Relaxed crystal structures

Li2SiF6 (P-3m1), relaxed in r2SCAN:
{"group": "P-3m1", "cell": {"a": 5.469, "c": 4.985}, "sites": [["Li", "2d", "1/3", "2/3", 0.7657], ["Si", "1a", 0, 0, 0], ["F", "6i", 0.1458, 0.8542, 0.8041]]}
